Relaxed structures from a DFT study of an O vacancy holding one H in amorphous In-Zn oxide (In:Zn = 1:5)

They can include metastable forms and reference structures, such as a clean host or a free molecule. Learned potentials proposed many of the starting structures, and made any amorphous part.

A periodic cell (HIn12O77Zn60, charge +1), relaxed in r2SCAN:
150
Lattice="12.2446 0 0 0 12.2446 0 0 0 12.2446" pbc="T T T"
Zn 3.738 5.971 0.064
O 9.219 11.149 0.07
In 10.169 6.021 0.403
Zn 7.411 10.359 0.376
O 5.805 11.246 0.404
Zn 7.735 3.263 0.619
O 3.9 7.86 0.804
In 5.9 1.057 0.917
Zn 11.918 1.585 0.875
O 5.728 3.214 0.967
O 0.586 6.871 1.026
O 10.046 7.974 1.115
O 0.829 0.06 1.209
O 1.035 3.04 1.273
Zn 3.969 11.104 1.293
Zn 11.779 8.61 1.589
O 1.228 9.629 1.555
O 3.911 0.854 1.681
In 5.796 6.755 1.709
Zn 2.184 7.902 1.654
Zn 0.462 4.917 1.78
Zn 2.153 1.534 1.894
Zn 8.225 8.07 1.864
O 4.048 5.369 2.049
O 10.454 1.156 2.052
In 9.611 11.375 2.146
O 10.689 5.007 2.184
O 7.939 10.006 2.278
Zn 10.248 3.112 2.437
O 8.299 3.124 2.496
Zn 4.946 3.717 2.727
O 11.093 10.031 2.864
O 6.308 0.603 3.028
O 4.473 10.629 3.094
In 0.767 11.123 3.097
Zn 6.466 10.847 3.183
Zn 8.031 4.792 3.417
O 2.525 7.683 3.543
Zn 2.797 5.738 3.573
O 5.602 7.698 3.619
O 2.196 0.433 3.651
Zn 7.801 1.602 3.71
O 0.944 5.076 3.687
Zn 4.054 8.882 3.813
In 4.294 0.522 3.896
O 8.832 7.851 3.883
O 8.998 0.043 3.977
Zn 11.126 5.704 4.014
Zn 10.663 1.064 4.104
O 6.238 4.602 4.081
O 4.168 2.645 4.182
H 9.012 6.939 4.186
O 11.058 2.947 4.252
Zn 10.447 8.919 4.352
Zn 7.122 8.397 4.718
O 11.963 12.15 4.693
Zn 1.156 8.172 4.772
O 9.276 5.224 4.864
Zn 5.485 6.204 4.896
O 11.595 7.389 4.854
Zn 0.474 3.742 4.993
O 1.282 10.095 4.988
O 6.975 10.272 4.989
Zn 1.394 0.749 5.323
O 3.696 5.527 5.39
O 8.027 2.391 5.493
Zn 8.65 11.161 5.503
Zn 9.796 3.356 5.694
Zn 6.577 3.655 5.722
O 4.078 8.915 5.79
O 10.124 9.959 5.946
O 1.613 2.581 6.04
In 3.547 3.455 6.016
O 4.328 11.842 5.989
O 6.829 7.041 6.098
Zn 2.826 10.417 6.117
Zn 5.537 10.198 6.243
Zn 11.969 10.775 6.207
O 11.732 4.716 6.465
Zn 8.453 6.042 6.472
Zn 3.428 7.182 6.495
O 1.527 7.684 6.663
O 5.388 2.419 6.94
Zn 7.188 1.364 6.991
In 11.934 6.683 6.96
O 0.845 12.214 7.11
O 10.561 2.272 7.181
O 8.217 11.971 7.194
Zn 0.197 1.757 7.336
O 7.129 4.667 7.348
O 9.868 7.048 7.502
Zn 9.898 9.029 7.636
Zn 4.726 0.51 7.73
O 6.244 9.326 7.841
Zn 6.315 7.3 7.971
O 11.86 9.649 8.026
Zn 9.522 0.907 8.106
O 3.469 4.216 8.097
O 2.81 10.128 8.148
Zn 11.362 3.925 8.187
O 4.183 7.143 8.325
Zn 5.421 3.914 8.356
Zn 8.253 3.784 8.611
In 1.359 8.666 8.63
Zn 4.451 9.158 8.644
Zn 7.48 10.684 8.577
Zn 1.952 11.831 8.639
O 3.235 1.039 8.783
O 7.933 1.953 8.753
O 0.798 6.566 8.922
O 0.496 2.778 9.03
Zn 2.485 2.823 9.058
Zn 2.85 5.866 9.099
O 6.027 11.973 9.092
O 9.871 4.556 9.241
O 9.126 9.763 9.283
Zn 9.373 6.534 9.366
O 7.394 6.7 9.53
Zn 11.049 10.719 9.451
O 10.432 0.255 9.641
Zn 6.652 1.504 10.143
O 6.048 3.665 10.14
Zn 12.025 1.315 10.153
O 1.203 0.032 10.415
O 5.097 9.261 10.466
O 1.726 8.606 10.724
O 10.528 7.146 10.802
Zn 5.203 11.263 10.751
Zn 3.06 0.775 10.892
Zn 7.009 5.208 10.86
Zn 6.378 7.862 10.873
O 2.804 2.786 11.043
Zn 10.342 3.768 10.965
O 2.392 5.58 11.026
In 0.526 6.785 11.057
O 4.985 1.154 11.187
O 11.568 9.956 11.176
Zn 9.407 0.633 11.412
In 9.696 9.09 11.354
Zn 4.668 3.159 11.499
Zn 3.499 8.932 11.49
O 10.85 2.036 11.56
Zn 1.38 3.868 11.686
O 11.872 4.843 11.682
O 5.657 6.216 11.822
O 3.201 10.959 11.779
O 7.714 1.516 11.911
O 8.693 4.668 11.876
In 1.069 10.753 11.937
O 7.765 8.565 12.005

A periodic cell (HIn12O77Zn60, charge +1), relaxed in HSE06:
150
Lattice="12.2446 0 0 0 12.2446 0 0 0 12.2446" pbc="T T T"
Zn 3.763 6.087 0.118
O 9.217 11.16 0.092
In 10.215 6.015 0.391
Zn 7.42 10.381 0.408
O 5.81 11.259 0.386
Zn 7.742 3.259 0.63
O 3.788 7.934 0.757
In 5.89 1.058 0.913
Zn 11.915 1.619 0.881
O 5.723 3.202 0.975
O 0.549 6.879 0.997
O 10.057 7.953 1.1
O 0.814 0.083 1.216
O 1.053 3.054 1.268
Zn 3.986 11.099 1.278
Zn 11.762 8.659 1.537
Zn 2.126 7.925 1.648
O 1.202 9.671 1.553
O 3.916 0.85 1.683
Zn 0.465 4.921 1.798
In 6.039 6.392 1.808
Zn 2.15 1.518 1.897
Zn 8.301 8.138 1.905
O 10.45 1.176 2.051
O 4.093 5.346 2.075
O 10.708 5.011 2.172
In 9.618 11.402 2.153
O 7.95 10.041 2.3
O 8.285 3.134 2.512
Zn 10.218 3.136 2.467
Zn 4.924 3.651 2.756
O 11.075 10.044 2.861
O 6.296 0.613 3.027
O 4.488 10.611 3.081
In 0.756 11.124 3.1
Zn 6.471 10.864 3.206
Zn 7.966 4.883 3.312
O 5.672 7.644 3.528
O 2.523 7.676 3.522
O 2.204 0.396 3.645
Zn 2.819 5.741 3.573
Zn 7.794 1.614 3.711
O 0.961 5.081 3.69
Zn 4.111 8.812 3.724
In 4.288 0.491 3.885
O 8.846 7.862 3.892
O 8.999 0.055 3.976
Zn 11.101 5.702 4.015
Zn 10.67 1.07 4.094
O 6.212 4.551 4.12
O 4.125 2.599 4.198
H 9.013 6.943 4.167
O 11.058 2.955 4.257
Zn 10.467 8.926 4.367
Zn 7.114 8.381 4.707
O 11.973 12.162 4.674
O 9.237 5.231 4.823
Zn 1.166 8.16 4.763
Zn 5.496 6.194 4.886
O 11.597 7.382 4.856
Zn 0.474 3.756 4.994
O 1.263 10.086 4.982
O 6.986 10.254 4.994
Zn 1.406 0.755 5.309
O 3.708 5.519 5.397
O 8.029 2.368 5.51
Zn 8.656 11.162 5.502
Zn 9.778 3.359 5.674
O 4.096 8.879 5.722
Zn 6.616 3.654 5.752
O 1.622 2.588 6.026
In 3.556 3.451 6.015
O 10.138 9.968 5.956
O 4.327 11.823 5.977
O 6.822 7.042 6.101
Zn 2.84 10.369 6.078
Zn 5.527 10.176 6.222
Zn 11.976 10.79 6.204
Zn 8.458 6.05 6.447
O 11.714 4.725 6.459
Zn 3.426 7.181 6.493
O 1.517 7.673 6.659
Zn 7.194 1.358 7.007
O 5.383 2.413 6.95
In 11.933 6.675 6.95
O 0.844 12.225 7.091
O 10.554 2.274 7.173
O 8.225 11.964 7.198
Zn 0.193 1.765 7.312
O 7.139 4.679 7.365
O 9.878 7.054 7.5
Zn 4.704 0.5 7.723
Zn 9.927 9.038 7.655
O 6.228 9.328 7.835
Zn 6.322 7.306 7.982
Zn 9.522 0.91 8.112
O 3.465 4.202 8.092
O 11.861 9.672 8.059
O 2.802 10.103 8.115
Zn 11.344 3.917 8.176
O 4.177 7.136 8.322
Zn 5.416 3.905 8.361
Zn 8.24 3.779 8.632
In 1.345 8.658 8.604
Zn 4.444 9.142 8.645
Zn 7.474 10.678 8.563
Zn 1.936 11.808 8.618
O 3.217 1.014 8.785
O 7.929 1.951 8.762
O 0.799 6.558 8.912
O 0.484 2.768 9.008
Zn 2.473 2.804 9.049
Zn 2.853 5.857 9.11
O 6.025 11.977 9.082
O 9.863 4.556 9.239
O 9.122 9.748 9.308
Zn 9.369 6.534 9.364
Zn 11.049 10.709 9.513
O 10.417 0.247 9.648
O 7.383 6.735 9.566
Zn 12.01 1.315 10.136
O 6.053 3.703 10.147
Zn 6.658 1.495 10.153
O 1.169 0.01 10.39
O 5.08 9.269 10.466
O 1.68 8.616 10.674
Zn 5.205 11.268 10.742
O 10.526 7.154 10.8
Zn 3.049 0.771 10.878
Zn 7.01 5.242 10.88
O 2.805 2.78 11.027
Zn 10.35 3.779 10.966
In 0.544 6.784 11.043
Zn 6.357 7.892 10.952
O 2.429 5.599 11.053
O 4.988 1.156 11.183
O 11.537 9.966 11.26
Zn 9.411 0.639 11.426
In 9.674 9.071 11.363
Zn 4.674 3.148 11.49
Zn 3.441 8.975 11.452
O 10.856 2.042 11.553
Zn 1.419 3.895 11.699
O 11.886 4.854 11.656
O 3.173 11 11.768
O 7.709 1.515 11.922
O 8.71 4.675 11.888
O 5.705 6.248 11.925
In 1.048 10.796 11.95
O 7.763 8.566 12.082

A periodic cell (HIn12O77Zn60, charge +1), relaxed in r2SCAN:
150
Lattice="12.2446 0 0 0 12.2446 0 0 0 12.2446" pbc="T T T"
O 9.259 11.173 0.08
In 10.237 5.97 0.313
Zn 3.017 5.844 0.357
Zn 7.448 10.446 0.352
O 5.793 11.238 0.397
Zn 7.7 3.26 0.671
O 1.091 6.39 0.841
O 3.655 7.787 0.765
In 5.866 1.057 0.916
Zn 11.873 1.559 0.875
O 5.684 3.217 1.004
O 10.2 7.965 0.957
O 0.79 0.036 1.204
O 0.997 2.989 1.264
Zn 3.951 11.088 1.279
In 5.309 6.808 1.621
O 1.102 9.623 1.555
O 3.888 0.824 1.685
Zn 1.963 7.912 1.772
Zn 2.125 1.495 1.871
Zn 0.531 4.793 1.909
Zn 8.54 8.357 1.891
Zn 11.68 8.583 1.976
O 10.447 1.211 2.103
O 10.743 5.022 2.124
O 3.85 5.275 2.092
In 9.583 11.514 2.174
O 7.93 10.174 2.281
O 8.298 3.16 2.53
Zn 10.26 3.16 2.49
Zn 4.934 3.691 2.759
H 12.151 7.363 2.886
O 6.274 0.659 3.05
O 10.969 10.134 2.962
O 4.47 10.613 3.073
In 0.718 11.135 3.109
Zn 6.44 10.917 3.214
O 5.683 7.669 3.42
O 2.555 7.685 3.595
O 2.173 0.425 3.651
Zn 8.114 4.68 3.677
Zn 2.731 5.731 3.71
O 8.87 7.705 3.687
Zn 7.743 1.678 3.78
O 0.909 5.098 3.798
Zn 11.054 6.021 3.84
Zn 4.073 8.884 3.805
In 4.261 0.514 3.913
O 8.944 0.145 4.045
O 6.246 4.657 4.031
Zn 10.641 1.082 4.192
O 4.154 2.639 4.202
O 11.045 2.934 4.287
Zn 10.289 8.893 4.401
Zn 7.264 8.403 4.496
O 11.947 12.145 4.717
Zn 1.08 8.16 4.774
O 9.452 5.165 4.911
Zn 5.539 6.267 4.875
O 1.301 10.087 4.974
O 6.984 10.228 4.959
Zn 0.384 3.788 5.08
O 11.495 7.457 5.105
Zn 1.38 0.746 5.33
O 3.783 5.517 5.404
O 7.947 2.567 5.537
Zn 8.605 11.205 5.527
O 4.156 8.851 5.749
Zn 9.838 3.395 5.776
Zn 6.465 3.801 5.807
O 1.571 2.566 6.044
In 3.499 3.423 6.03
Zn 8.783 6.537 6.035
O 6.949 7.093 5.971
O 10.059 9.996 5.969
O 4.357 11.774 5.979
Zn 2.867 10.347 6.101
Zn 11.968 10.758 6.193
Zn 5.604 10.099 6.268
Zn 3.441 7.165 6.496
O 11.744 4.664 6.623
O 1.573 7.687 6.65
Zn 7.096 1.427 6.964
O 5.301 2.386 6.954
In 11.971 6.64 7.014
O 0.854 12.198 7.115
O 10.543 2.225 7.187
O 8.107 12.03 7.194
Zn 0.18 1.734 7.354
O 6.67 4.825 7.47
O 9.891 7.112 7.526
Zn 4.702 0.453 7.726
Zn 9.905 9.069 7.662
Zn 6.371 7.026 7.893
O 6.299 9.22 7.855
O 11.871 9.683 7.993
Zn 9.396 0.981 8.123
O 3.334 4.145 8.08
O 2.876 10.076 8.145
Zn 11.28 3.857 8.288
O 4.246 7.068 8.297
Zn 5.235 3.851 8.46
Zn 8.022 3.96 8.501
In 1.356 8.681 8.61
Zn 7.448 10.666 8.572
Zn 1.963 11.777 8.624
O 7.82 2.086 8.723
Zn 4.529 9.05 8.657
O 3.227 0.997 8.803
O 0.827 6.571 8.873
Zn 2.886 5.842 9.046
O 0.441 2.72 9.079
Zn 2.422 2.759 9.1
O 6.003 11.944 9.116
O 9.706 4.513 9.197
Zn 9.348 6.511 9.329
O 9.104 9.782 9.301
Zn 11.03 10.781 9.381
O 10.342 0.282 9.613
O 7.396 6.68 9.588
Zn 6.598 1.543 10.143
Zn 11.986 1.241 10.172
O 5.916 3.709 10.242
O 1.176 12.215 10.394
O 5.115 9.206 10.512
O 10.552 7.128 10.721
O 1.686 8.546 10.705
Zn 5.187 11.228 10.751
Zn 3.035 0.709 10.898
Zn 10.184 3.682 10.911
Zn 6.991 5.186 10.91
O 2.39 5.417 10.869
Zn 6.496 7.901 10.923
In 0.536 6.679 10.963
O 2.709 2.685 11.099
O 11.564 10.003 11.057
O 4.955 1.153 11.197
In 9.754 9.086 11.327
Zn 9.36 0.628 11.392
Zn 3.458 8.875 11.434
O 11.773 4.77 11.485
O 10.809 2.006 11.56
Zn 4.553 3.149 11.562
Zn 1.215 3.763 11.6
O 3.17 10.905 11.78
O 7.68 1.53 11.917
O 8.677 4.648 11.922
In 1.023 10.71 11.939
O 5.957 6.333 12.046
O 7.838 8.596 12.153

A periodic cell (HIn12O77Zn60, charge +1), relaxed in HSE06:
150
Lattice="12.2446 0 0 0 12.2446 0 0 0 12.2446" pbc="T T T"
O 9.287 11.197 0.099
In 10.244 5.971 0.313
Zn 2.976 5.87 0.361
Zn 7.475 10.481 0.353
O 5.804 11.247 0.389
Zn 7.694 3.255 0.671
O 1.065 6.402 0.832
O 3.636 7.779 0.759
In 5.857 1.056 0.911
Zn 11.873 1.571 0.882
O 5.68 3.204 1.006
O 10.202 7.951 0.953
O 0.786 0.046 1.219
O 0.999 2.998 1.266
Zn 3.965 11.1 1.274
In 5.263 6.802 1.634
O 1.116 9.646 1.552
O 3.89 0.829 1.685
Zn 1.945 7.918 1.784
Zn 2.121 1.489 1.883
Zn 0.518 4.804 1.915
Zn 8.556 8.385 1.883
Zn 11.676 8.611 1.949
O 10.44 1.224 2.098
O 10.737 5.038 2.128
O 3.837 5.266 2.086
In 9.596 11.522 2.177
O 7.942 10.193 2.276
O 8.293 3.165 2.531
Zn 10.248 3.174 2.505
Zn 4.926 3.683 2.763
H 12.223 7.442 2.912
O 6.267 0.66 3.042
O 10.973 10.149 2.954
O 4.482 10.612 3.07
In 0.727 11.131 3.114
Zn 6.451 10.921 3.218
O 5.688 7.654 3.413
O 2.191 0.403 3.648
O 2.573 7.681 3.593
Zn 8.092 4.676 3.679
Zn 2.729 5.73 3.719
O 8.88 7.715 3.675
Zn 7.748 1.668 3.767
O 0.909 5.101 3.797
Zn 4.088 8.882 3.808
In 4.268 0.506 3.905
Zn 11.015 6.016 3.851
O 8.954 0.144 4.039
O 6.231 4.645 4.045
Zn 10.656 1.076 4.171
O 4.149 2.623 4.212
O 11.039 2.933 4.289
Zn 10.3 8.896 4.396
Zn 7.272 8.385 4.494
O 11.967 12.152 4.698
Zn 1.073 8.154 4.756
O 9.424 5.155 4.921
Zn 5.541 6.263 4.875
O 1.299 10.08 4.968
O 6.994 10.213 4.954
Zn 0.376 3.794 5.077
O 11.485 7.441 5.101
Zn 1.394 0.746 5.321
O 3.783 5.504 5.411
O 7.937 2.552 5.529
Zn 8.611 11.198 5.523
O 4.158 8.843 5.749
Zn 9.822 3.374 5.764
Zn 6.463 3.783 5.816
O 1.578 2.571 6.024
In 3.499 3.415 6.029
O 6.952 7.087 5.976
O 10.077 10 5.966
O 4.356 11.77 5.974
Zn 8.782 6.522 6.063
Zn 2.869 10.33 6.104
Zn 11.979 10.765 6.186
Zn 5.606 10.093 6.255
Zn 3.426 7.162 6.493
O 11.745 4.667 6.622
O 1.556 7.681 6.643
Zn 7.104 1.425 6.966
O 5.293 2.379 6.956
In 11.972 6.631 6.999
O 0.856 12.207 7.103
O 10.538 2.222 7.183
O 8.11 12.024 7.189
Zn 0.181 1.743 7.333
O 6.678 4.814 7.47
O 9.907 7.112 7.531
Zn 4.687 0.446 7.728
Zn 9.941 9.071 7.664
Zn 6.365 7.032 7.9
O 6.287 9.224 7.855
O 11.886 9.7 8.011
Zn 9.396 0.975 8.125
O 3.332 4.132 8.074
O 2.86 10.061 8.145
Zn 11.264 3.851 8.275
O 4.23 7.058 8.293
Zn 5.234 3.858 8.454
Zn 8.008 3.945 8.528
In 1.348 8.667 8.599
Zn 7.452 10.659 8.562
Zn 1.945 11.766 8.62
O 7.816 2.074 8.724
Zn 4.521 9.035 8.658
O 3.213 0.98 8.805
O 0.813 6.565 8.858
Zn 2.862 5.83 9.038
O 0.434 2.715 9.06
Zn 2.415 2.749 9.096
O 6.005 11.939 9.119
O 9.699 4.507 9.2
Zn 9.351 6.507 9.333
O 9.122 9.779 9.301
Zn 11.034 10.778 9.414
O 10.341 0.283 9.615
O 7.395 6.684 9.594
Zn 6.602 1.518 10.147
Zn 11.98 1.247 10.158
O 5.923 3.729 10.239
O 1.163 12.209 10.395
O 5.099 9.196 10.514
O 10.557 7.128 10.727
O 1.683 8.508 10.673
Zn 5.186 11.214 10.751
Zn 3.028 0.712 10.888
Zn 10.186 3.695 10.923
Zn 6.983 5.209 10.934
O 2.374 5.41 10.87
In 0.529 6.671 10.946
Zn 6.511 7.921 10.94
O 2.709 2.686 11.09
O 11.573 10.002 11.092
O 4.952 1.146 11.197
In 9.77 9.08 11.323
Zn 9.374 0.643 11.404
Zn 3.433 8.879 11.43
Zn 4.564 3.131 11.546
O 11.769 4.782 11.493
O 10.824 2.014 11.557
Zn 1.221 3.768 11.612
O 3.156 10.902 11.783
O 7.673 1.524 11.921
O 8.686 4.651 11.937
In 1.016 10.743 11.958
O 6.034 6.375 12.112
O 7.868 8.644 12.128
